Relaxed structures from a DFT study of WF6 adsorbed on fluorinated monoclinic HfO2(-111), with 18.3 F per nm²

They can include metastable forms and reference structures, such as a clean host or a free molecule. Learned potentials proposed many of the starting structures, and made any amorphous part.

A slab (F54Hf36O48W), relaxed in r2SCAN+rVV10 with the first 48 atoms held:
139
Lattice="11.8704 0 0 -4.9449 11.0328 0 0 0 32" pbc="T T F"
F 9.338 1.95 5.002
F 3.736 5.632 5
F -1.868 9.308 5
F 0.893 5.012 5.549
F 6.496 1.331 5.55
F 7.156 8.689 5.55
F 2.478 2.905 5.79
F 8.741 6.584 5.793
F 3.136 10.257 5.793
F -0.059 2.375 5.91
F 6.208 6.051 5.912
F 0.603 9.726 5.913
F 7.902 3.656 6.112
F 2.297 7.333 6.113
F -3.308 11.009 6.113
F 10.588 0.273 6.436
F 4.982 3.952 6.436
F -0.624 7.63 6.437
O 4.238 0.622 6.831
Hf 9.644 2.478 6.787
O -1.368 4.301 6.831
Hf 4.039 6.155 6.787
O 4.898 7.978 6.832
Hf -1.566 9.832 6.787
Hf 6.326 0.195 7.047
Hf 0.721 3.875 7.045
Hf 6.986 7.552 7.046
Hf 3.796 2.488 7.232
Hf -1.809 6.166 7.234
Hf 4.457 9.844 7.234
F 8.348 0.873 7.5
F 2.743 4.551 7.499
F -2.862 8.229 7.502
Hf 0.484 0.349 7.714
Hf 6.749 4.027 7.713
Hf 1.143 7.705 7.713
F 1.806 2.053 7.871
O 5.873 2.157 7.941
F 8.072 5.729 7.873
O 0.267 5.835 7.941
F 2.467 9.407 7.875
O 6.533 9.512 7.942
O -0.677 2.062 8.205
O 5.588 5.74 8.205
O -0.017 9.419 8.206
O 8.494 3.226 8.455
O 2.889 6.904 8.455
O -2.716 10.583 8.455
O 3.811 2.911 9.172
O -1.792 6.595 9.168
O 4.472 10.265 9.182
O 6.61 0.209 9.5
O 0.998 3.88 9.48
O 7.259 7.559 9.482
O 0.209 0.25 9.819
O 6.481 3.925 9.817
O 0.872 7.61 9.816
Hf 5.489 1.981 10.108
Hf -0.098 5.649 10.085
Hf 6.164 9.329 10.105
O 4.206 0.421 10.263
Hf -0.29 2.315 10.294
O -1.401 4.099 10.251
Hf 5.971 5.987 10.291
O 4.874 7.775 10.283
Hf 0.374 9.676 10.306
O 9.627 1.683 10.539
Hf 8.536 3.474 10.497
O 4.022 5.364 10.514
Hf 2.921 7.145 10.51
Hf -2.679 10.824 10.515
O -1.569 9.04 10.55
Hf 8.358 0.113 10.732
Hf 2.754 3.807 10.726
Hf -2.862 7.483 10.71
O 1.764 1.851 10.979
O 8.024 5.527 10.986
O 2.426 9.203 10.997
O 1.633 5.58 11.335
O -3.958 9.256 11.333
O 7.245 1.901 11.363
O -1.181 6.525 11.629
O 4.447 2.88 11.654
O 5.095 10.207 11.677
O -0.256 2.6 12.335
O 5.985 6.182 12.35
O 0.435 9.989 12.355
O 2.63 0.045 12.614
O 8.885 3.71 12.596
O 3.278 7.363 12.59
O -3.238 7.284 12.847
F 0.162 0.077 12.92
O 2.355 3.632 12.86
F 0.794 7.439 12.915
O 3.051 10.956 12.899
Hf 1.48 1.772 13.065
F 6.419 3.695 13.12
Hf 7.739 5.432 13.085
Hf 2.147 9.1 13.093
F -0.119 4.913 13.318
F 6.205 8.538 13.305
F 5.484 1.322 13.422
Hf 7.609 1.911 13.615
Hf -1.182 6.966 13.566
Hf 5.147 10.632 13.635
Hf 4.384 3.313 13.655
Hf 1.908 5.623 13.728
Hf -3.641 9.261 13.741
O 9.659 1.496 13.866
O -1.547 8.852 13.889
Hf -1.403 3.334 14.038
O 3.96 5.21 13.964
Hf 4.855 6.994 14.025
Hf -0.733 10.698 14.059
F 3.965 9.084 14.282
F 3.187 1.805 14.381
F -2.353 5.476 14.369
F 0.324 2.126 14.679
F 6.62 5.876 14.694
F 1.025 9.527 14.702
F 8.328 3.365 14.885
F 2.626 7.148 14.877
F -2.816 10.693 14.941
F 0.131 6.573 15.013
F 6.612 10.146 14.971
F 7.218 0.983 15.218
F 1.732 4.477 15.23
F 8.161 8.078 15.232
F 5.359 3.117 15.293
F 5.114 7.491 15.834
F 4.51 0.137 15.86
F -1.12 3.764 15.855
F 4.458 10.877 15.925
F 11.246 0.985 17.292
F 8.85 1.92 17.408
W 9.615 0.298 17.763
F 5.446 9.696 18.027
F 3.019 10.597 18.041
F 9.831 0.73 19.515

A slab (F54Hf36O48W), relaxed in r2SCAN+rVV10 with the first 48 atoms held:
139
Lattice="11.8704 0 0 -4.9449 11.0328 0 0 0 32" pbc="T T F"
F 9.338 1.95 5.002
F 3.736 5.632 5
F -1.868 9.308 5
F 0.893 5.012 5.549
F 6.496 1.331 5.55
F 7.156 8.689 5.55
F 2.478 2.905 5.79
F 8.741 6.584 5.793
F 3.136 10.257 5.793
F -0.059 2.375 5.91
F 6.208 6.051 5.912
F 0.603 9.726 5.913
F 7.902 3.656 6.112
F 2.297 7.333 6.113
F -3.308 11.009 6.113
F 10.588 0.273 6.436
F 4.982 3.952 6.436
F -0.624 7.63 6.437
O 4.238 0.622 6.831
Hf 9.644 2.478 6.787
O -1.368 4.301 6.831
Hf 4.039 6.155 6.787
O 4.898 7.978 6.832
Hf -1.566 9.832 6.787
Hf 6.326 0.195 7.047
Hf 0.721 3.875 7.045
Hf 6.986 7.552 7.046
Hf 3.796 2.488 7.232
Hf -1.809 6.166 7.234
Hf 4.457 9.844 7.234
F 8.348 0.873 7.5
F 2.743 4.551 7.499
F -2.862 8.229 7.502
Hf 0.484 0.349 7.714
Hf 6.749 4.027 7.713
Hf 1.143 7.705 7.713
F 1.806 2.053 7.871
O 5.873 2.157 7.941
F 8.072 5.729 7.873
O 0.267 5.835 7.941
F 2.467 9.407 7.875
O 6.533 9.512 7.942
O -0.677 2.062 8.205
O 5.588 5.74 8.205
O -0.017 9.419 8.206
O 8.494 3.226 8.455
O 2.889 6.904 8.455
O -2.716 10.583 8.455
O 3.816 2.91 9.175
O -1.792 6.599 9.164
O 4.471 10.268 9.19
O 6.62 0.215 9.517
O 0.999 3.877 9.476
O 7.256 7.564 9.489
O 0.207 0.253 9.821
O 6.482 3.921 9.819
O 0.874 7.612 9.816
Hf 5.488 1.978 10.111
Hf -0.096 5.65 10.083
Hf 6.154 9.337 10.13
O 4.203 0.422 10.246
O -1.401 4.102 10.247
Hf -0.286 2.316 10.293
Hf 5.973 5.99 10.289
O 4.87 7.773 10.285
Hf 0.378 9.681 10.305
O 9.63 1.686 10.542
Hf 8.542 3.48 10.484
O 4.027 5.356 10.517
Hf 2.921 7.138 10.509
Hf -2.68 10.826 10.514
O -1.565 9.044 10.552
Hf 2.757 3.802 10.728
Hf -2.861 7.491 10.707
Hf 8.379 0.104 10.756
O 1.766 1.851 10.976
O 8.029 5.526 10.981
O 2.432 9.199 11.003
O 1.631 5.572 11.323
O -3.955 9.266 11.335
O 7.256 1.904 11.383
O -1.185 6.523 11.621
O 4.452 2.854 11.669
O 5.083 10.2 11.712
O -0.238 2.629 12.329
O 5.991 6.196 12.343
O 0.447 10.029 12.34
O 2.629 0.056 12.613
O 8.861 3.688 12.592
O 3.257 7.325 12.584
O -3.237 7.291 12.837
F 0.158 0.094 12.934
O 2.367 3.637 12.857
F 0.786 7.453 12.886
O 3.036 10.969 12.945
Hf 1.486 1.783 13.062
F 6.415 3.714 13.108
Hf 7.74 5.446 13.078
Hf 2.153 9.094 13.083
F -0.108 4.931 13.299
F 6.232 8.541 13.33
F 5.566 1.335 13.498
Hf 7.657 1.957 13.543
Hf -1.178 6.974 13.556
Hf 4.395 3.32 13.67
Hf 1.917 5.636 13.716
Hf -3.625 9.266 13.749
Hf 5.164 10.647 13.727
O 9.67 1.532 13.803
O -1.531 8.862 13.85
Hf -1.377 3.357 14.036
O 3.97 5.213 13.968
Hf 4.862 6.997 14.022
Hf -0.722 10.704 14.045
F 3.98 9.031 14.212
F -2.35 5.472 14.337
F 3.205 1.801 14.374
F 0.317 2.123 14.677
F 6.63 5.887 14.688
F 0.99 9.495 14.667
F 8.317 3.387 14.868
F 2.617 7.158 14.873
F 0.135 6.587 14.998
F 6.681 10.144 14.992
F -2.755 10.678 14.957
F 1.745 4.482 15.214
F 8.227 8.059 15.224
F 7.348 1.018 15.327
F 5.374 3.139 15.308
F 4.419 10.867 15.725
F 4.601 0.179 15.83
F -1.046 3.874 15.813
F 5.113 7.486 15.831
F 2.402 9.97 16.738
F 9.151 1.995 16.954
W 8.175 0.471 17.275
F 6.812 1.655 17.555
F 4.781 10.938 18.072
F 7.626 0.035 18.971

A slab (F54Hf36O48W), relaxed in r2SCAN+rVV10 with the first 48 atoms held:
139
Lattice="11.8704 0 0 -4.9449 11.0328 0 0 0 32" pbc="T T F"
F 9.338 1.95 5.002
F 3.736 5.632 5
F -1.868 9.308 5
F 0.893 5.012 5.549
F 6.496 1.331 5.55
F 7.156 8.689 5.55
F 2.478 2.905 5.79
F 8.741 6.584 5.793
F 3.136 10.257 5.793
F -0.059 2.375 5.91
F 6.208 6.051 5.912
F 0.603 9.726 5.913
F 7.902 3.656 6.112
F 2.297 7.333 6.113
F -3.308 11.009 6.113
F 10.588 0.273 6.436
F 4.982 3.952 6.436
F -0.624 7.63 6.437
O 4.238 0.622 6.831
Hf 9.644 2.478 6.787
O -1.368 4.301 6.831
Hf 4.039 6.155 6.787
O 4.898 7.978 6.832
Hf -1.566 9.832 6.787
Hf 6.326 0.195 7.047
Hf 0.721 3.875 7.045
Hf 6.986 7.552 7.046
Hf 3.796 2.488 7.232
Hf -1.809 6.166 7.234
Hf 4.457 9.844 7.234
F 8.348 0.873 7.5
F 2.743 4.551 7.499
F -2.862 8.229 7.502
Hf 0.484 0.349 7.714
Hf 6.749 4.027 7.713
Hf 1.143 7.705 7.713
F 1.806 2.053 7.871
O 5.873 2.157 7.941
F 8.072 5.729 7.873
O 0.267 5.835 7.941
F 2.467 9.407 7.875
O 6.533 9.512 7.942
O -0.677 2.062 8.205
O 5.588 5.74 8.205
O -0.017 9.419 8.206
O 8.494 3.226 8.455
O 2.889 6.904 8.455
O -2.716 10.583 8.455
O 3.81 2.91 9.173
O -1.791 6.595 9.167
O 4.473 10.265 9.181
O 6.609 0.209 9.5
O 0.998 3.881 9.483
O 7.26 7.559 9.48
O 0.209 0.251 9.819
O 6.481 3.924 9.817
O 0.871 7.608 9.816
Hf 5.488 1.982 10.109
Hf -0.097 5.649 10.087
Hf 6.165 9.328 10.103
O 4.206 0.421 10.265
Hf -0.29 2.315 10.295
O -1.401 4.099 10.253
Hf 5.969 5.987 10.288
O 4.874 7.774 10.279
Hf 0.374 9.676 10.307
O 9.627 1.682 10.539
Hf 8.537 3.474 10.498
O 4.02 5.365 10.512
Hf 2.921 7.147 10.51
O -1.569 9.04 10.549
Hf -2.679 10.825 10.516
Hf 8.357 0.111 10.729
Hf 2.755 3.807 10.73
Hf -2.861 7.484 10.708
O 1.764 1.849 10.98
O 8.023 5.528 10.982
O 2.423 9.203 10.995
O 1.635 5.581 11.34
O -3.958 9.255 11.331
O 7.244 1.901 11.364
O -1.181 6.526 11.63
O 4.45 2.885 11.656
O 5.095 10.203 11.674
O -0.254 2.602 12.335
O 5.979 6.176 12.346
O 0.434 9.986 12.358
O 2.629 0.043 12.614
O 8.877 3.713 12.6
O 3.289 7.379 12.588
O -3.24 7.286 12.843
F 0.163 0.073 12.916
O 2.353 3.628 12.862
F 0.795 7.436 12.916
O 3.049 10.95 12.89
Hf 1.478 1.769 13.067
F 6.422 3.692 13.141
Hf 7.736 5.436 13.078
Hf 2.146 9.1 13.097
F -0.126 4.911 13.317
F 6.198 8.531 13.302
F 5.479 1.323 13.422
Hf 7.613 1.905 13.607
Hf -1.184 6.962 13.567
Hf 5.148 10.629 13.631
Hf 4.382 3.309 13.66
Hf 1.9 5.617 13.732
Hf -3.643 9.258 13.741
O 9.661 1.491 13.834
O -1.549 8.848 13.89
Hf -1.406 3.329 14.044
O 3.955 5.209 13.958
Hf 4.85 6.991 14.022
Hf -0.735 10.695 14.06
F 3.96 9.1 14.312
F 3.183 1.801 14.383
F -2.364 5.476 14.369
F 0.314 2.109 14.681
F 6.619 5.878 14.69
F 1.02 9.519 14.705
F 8.356 3.327 14.904
F 2.622 7.148 14.87
F -2.818 10.688 14.941
F 0.132 6.566 15.012
F 6.609 10.137 14.965
F 7.218 0.954 15.196
F 1.731 4.467 15.23
F 8.157 8.073 15.229
F 5.344 3.115 15.305
F -1.093 3.796 15.845
F 5.098 7.466 15.84
F 4.51 0.133 15.861
F 4.509 10.968 15.965
F 3.113 9.228 17.18
F 5.675 9.435 17.734
W 4.224 10.543 17.801
F 7.767 0.679 17.883
F 10.289 0.908 18.186
F 3.964 10.082 19.541

A slab (F54Hf36O48W), relaxed in r2SCAN+rVV10 with the first 48 atoms held:
139
Lattice="11.8704 0 0 -4.9449 11.0328 0 0 0 32" pbc="T T F"
F 9.338 1.95 5.002
F 3.736 5.632 5
F -1.868 9.308 5
F 0.893 5.012 5.549
F 6.496 1.331 5.55
F 7.156 8.689 5.55
F 2.478 2.905 5.79
F 8.741 6.584 5.793
F 3.136 10.257 5.793
F -0.059 2.375 5.91
F 6.208 6.051 5.912
F 0.603 9.726 5.913
F 7.902 3.656 6.112
F 2.297 7.333 6.113
F -3.308 11.009 6.113
F 10.588 0.273 6.436
F 4.982 3.952 6.436
F -0.624 7.63 6.437
O 4.238 0.622 6.831
Hf 9.644 2.478 6.787
O -1.368 4.301 6.831
Hf 4.039 6.155 6.787
O 4.898 7.978 6.832
Hf -1.566 9.832 6.787
Hf 6.326 0.195 7.047
Hf 0.721 3.875 7.045
Hf 6.986 7.552 7.046
Hf 3.796 2.488 7.232
Hf -1.809 6.166 7.234
Hf 4.457 9.844 7.234
F 8.348 0.873 7.5
F 2.743 4.551 7.499
F -2.862 8.229 7.502
Hf 0.484 0.349 7.714
Hf 6.749 4.027 7.713
Hf 1.143 7.705 7.713
F 1.806 2.053 7.871
O 5.873 2.157 7.941
F 8.072 5.729 7.873
O 0.267 5.835 7.941
F 2.467 9.407 7.875
O 6.533 9.512 7.942
O -0.677 2.062 8.205
O 5.588 5.74 8.205
O -0.017 9.419 8.206
O 8.494 3.226 8.455
O 2.889 6.904 8.455
O -2.716 10.583 8.455
O 3.813 2.91 9.168
O -1.794 6.596 9.168
O 4.472 10.268 9.184
O 6.61 0.204 9.496
O 0.995 3.877 9.469
O 7.257 7.564 9.484
O 0.21 0.25 9.819
O 6.478 3.924 9.816
O 0.872 7.61 9.815
Hf 5.504 1.972 10.093
Hf -0.102 5.648 10.084
Hf 6.159 9.333 10.108
O -1.398 4.097 10.249
O 4.211 0.42 10.266
Hf -0.292 2.313 10.292
Hf 5.973 5.99 10.295
O 4.87 7.776 10.285
Hf 0.373 9.67 10.301
O 9.632 1.684 10.54
Hf 8.532 3.473 10.507
O 4.026 5.36 10.524
Hf 2.922 7.142 10.51
O -1.574 9.041 10.54
Hf -2.678 10.826 10.514
Hf 8.356 0.124 10.743
Hf 2.74 3.809 10.707
Hf -2.864 7.486 10.712
O 1.763 1.853 10.981
O 8.021 5.532 10.98
O 2.432 9.199 10.995
O 1.631 5.576 11.32
O -3.959 9.261 11.338
O 7.25 1.898 11.354
O 4.432 2.869 11.631
O -1.175 6.531 11.631
O 5.09 10.216 11.685
O -0.251 2.591 12.34
O 0.415 9.934 12.35
O 5.996 6.217 12.351
O 2.641 0.051 12.613
O 8.921 3.744 12.589
O 3.276 7.345 12.604
O 2.369 3.635 12.848
O -3.232 7.289 12.846
F 0.161 0.085 12.92
F 6.434 3.727 12.942
F 0.815 7.413 12.93
O 3.03 10.963 12.897
Hf 1.492 1.774 13.073
Hf 7.753 5.437 13.085
Hf 2.15 9.1 13.08
F 5.479 1.248 13.319
F -0.103 4.91 13.322
F 6.194 8.55 13.311
Hf 4.431 3.298 13.578
Hf -1.166 6.959 13.569
Hf 5.132 10.646 13.642
Hf 7.525 1.913 13.707
Hf 1.927 5.602 13.741
Hf -3.655 9.26 13.744
O 9.612 1.503 13.898
O -1.562 8.838 13.917
Hf -1.409 3.323 14.014
O 4.002 5.166 13.984
Hf 4.862 6.984 14.029
Hf -0.737 10.672 14.047
F 3.954 9.09 14.287
F 3.234 1.837 14.378
F -2.347 5.49 14.38
F 0.329 2.117 14.678
F 6.61 5.823 14.693
F 1.017 9.492 14.694
F 8.292 3.399 14.874
F 2.693 7.082 14.916
F -2.815 10.711 14.93
F 5.705 2.937 15.043
F 0.153 6.564 15.019
F 6.612 10.164 14.967
F 7.25 0.847 15.24
F 1.742 4.452 15.236
F 8.124 8.078 15.231
F 4.537 0.163 15.83
F -1.14 3.752 15.837
F 5.177 7.522 15.819
F 4.498 10.851 15.978
F 11.306 1.03 17.267
F 8.885 1.918 17.401
W 9.699 0.326 17.79
F 5.564 9.746 18.082
F 3.127 10.606 18.153
F 9.954 0.825 19.52

A slab (F54Hf36O48W), relaxed in r2SCAN+rVV10 with the first 48 atoms held:
139
Lattice="11.8704 0 0 -4.9449 11.0328 0 0 0 32" pbc="T T F"
F 9.338 1.95 5.002
F 3.736 5.632 5
F -1.868 9.308 5
F 0.893 5.012 5.549
F 6.496 1.331 5.55
F 7.156 8.689 5.55
F 2.478 2.905 5.79
F 8.741 6.584 5.793
F 3.136 10.257 5.793
F -0.059 2.375 5.91
F 6.208 6.051 5.912
F 0.603 9.726 5.913
F 7.902 3.656 6.112
F 2.297 7.333 6.113
F -3.308 11.009 6.113
F 10.588 0.273 6.436
F 4.982 3.952 6.436
F -0.624 7.63 6.437
O 4.238 0.622 6.831
Hf 9.644 2.478 6.787
O -1.368 4.301 6.831
Hf 4.039 6.155 6.787
O 4.898 7.978 6.832
Hf -1.566 9.832 6.787
Hf 6.326 0.195 7.047
Hf 0.721 3.875 7.045
Hf 6.986 7.552 7.046
Hf 3.796 2.488 7.232
Hf -1.809 6.166 7.234
Hf 4.457 9.844 7.234
F 8.348 0.873 7.5
F 2.743 4.551 7.499
F -2.862 8.229 7.502
Hf 0.484 0.349 7.714
Hf 6.749 4.027 7.713
Hf 1.143 7.705 7.713
F 1.806 2.053 7.871
O 5.873 2.157 7.941
F 8.072 5.729 7.873
O 0.267 5.835 7.941
F 2.467 9.407 7.875
O 6.533 9.512 7.942
O -0.677 2.062 8.205
O 5.588 5.74 8.205
O -0.017 9.419 8.206
O 8.494 3.226 8.455
O 2.889 6.904 8.455
O -2.716 10.583 8.455
O 3.81 2.913 9.171
O -1.794 6.591 9.172
O 4.472 10.27 9.172
O 6.601 0.202 9.479
O 0.997 3.879 9.478
O 7.262 7.557 9.48
O 0.212 0.251 9.816
O 6.477 3.929 9.816
O 0.872 7.606 9.815
Hf 5.504 1.972 10.088
Hf -0.101 5.649 10.089
Hf 6.164 9.327 10.09
O 4.212 0.419 10.271
Hf -0.292 2.311 10.298
O -1.393 4.096 10.268
Hf 5.973 5.989 10.297
O 4.871 7.775 10.268
Hf 0.368 9.666 10.297
O 9.632 1.683 10.535
Hf 8.53 3.469 10.512
O 4.026 5.361 10.534
Hf 2.925 7.147 10.513
O -1.579 9.039 10.535
Hf -2.68 10.825 10.514
Hf 8.343 0.131 10.717
Hf 2.738 3.808 10.716
Hf -2.867 7.487 10.717
O 1.761 1.851 10.989
O 8.028 5.529 10.986
O 2.421 9.206 10.988
O 7.244 1.902 11.331
O 1.639 5.58 11.332
O -3.966 9.258 11.332
O 4.431 2.864 11.639
O -1.172 6.541 11.64
O 5.092 10.22 11.64
O 6.003 6.231 12.348
O -0.264 2.548 12.353
O 0.395 9.898 12.353
O 2.652 0.048 12.607
O 8.921 3.726 12.601
O 3.312 7.403 12.608
F 0.171 0.049 12.945
O 2.367 3.619 12.86
F 6.436 3.729 12.939
O -3.237 7.298 12.86
F 0.834 7.4 12.946
O 3.026 10.975 12.858
Hf 1.491 1.757 13.088
Hf 7.76 5.433 13.08
Hf 2.152 9.111 13.086
F 5.495 1.207 13.305
F -0.104 4.89 13.32
F 6.157 8.57 13.316
Hf 4.446 3.283 13.574
Hf -1.158 6.961 13.577
Hf 5.104 10.641 13.577
Hf 7.515 1.894 13.769
Hf 1.919 5.574 13.769
Hf -3.692 9.252 13.77
O 9.606 1.476 13.973
Hf -1.413 3.301 14.036
O 4.007 5.15 13.964
Hf 4.856 6.977 14.038
O -1.603 8.828 13.974
Hf -0.751 10.653 14.035
F 3.253 1.827 14.378
F -2.348 5.499 14.371
F 3.911 9.182 14.378
F 0.34 2.131 14.693
F 6.599 5.809 14.676
F 0.999 9.477 14.692
F 8.304 3.396 14.898
F 2.721 7.058 14.915
F -2.896 10.743 14.909
F 5.786 2.84 15.003
F 0.17 6.539 15.018
F 6.432 10.217 15.017
F 7.362 0.744 15.258
F 1.756 4.43 15.262
F 8.015 8.107 15.263
F 4.513 0.151 15.817
F -1.117 3.811 15.828
F 5.189 7.517 15.817
F 8.037 5.476 16.932
F 5.479 4.826 16.977
F 7.297 3.085 17.601
W 6.878 4.778 18.181
F 6.457 6.479 18.725
F 5.743 4.077 19.443
F 8.246 4.71 19.403
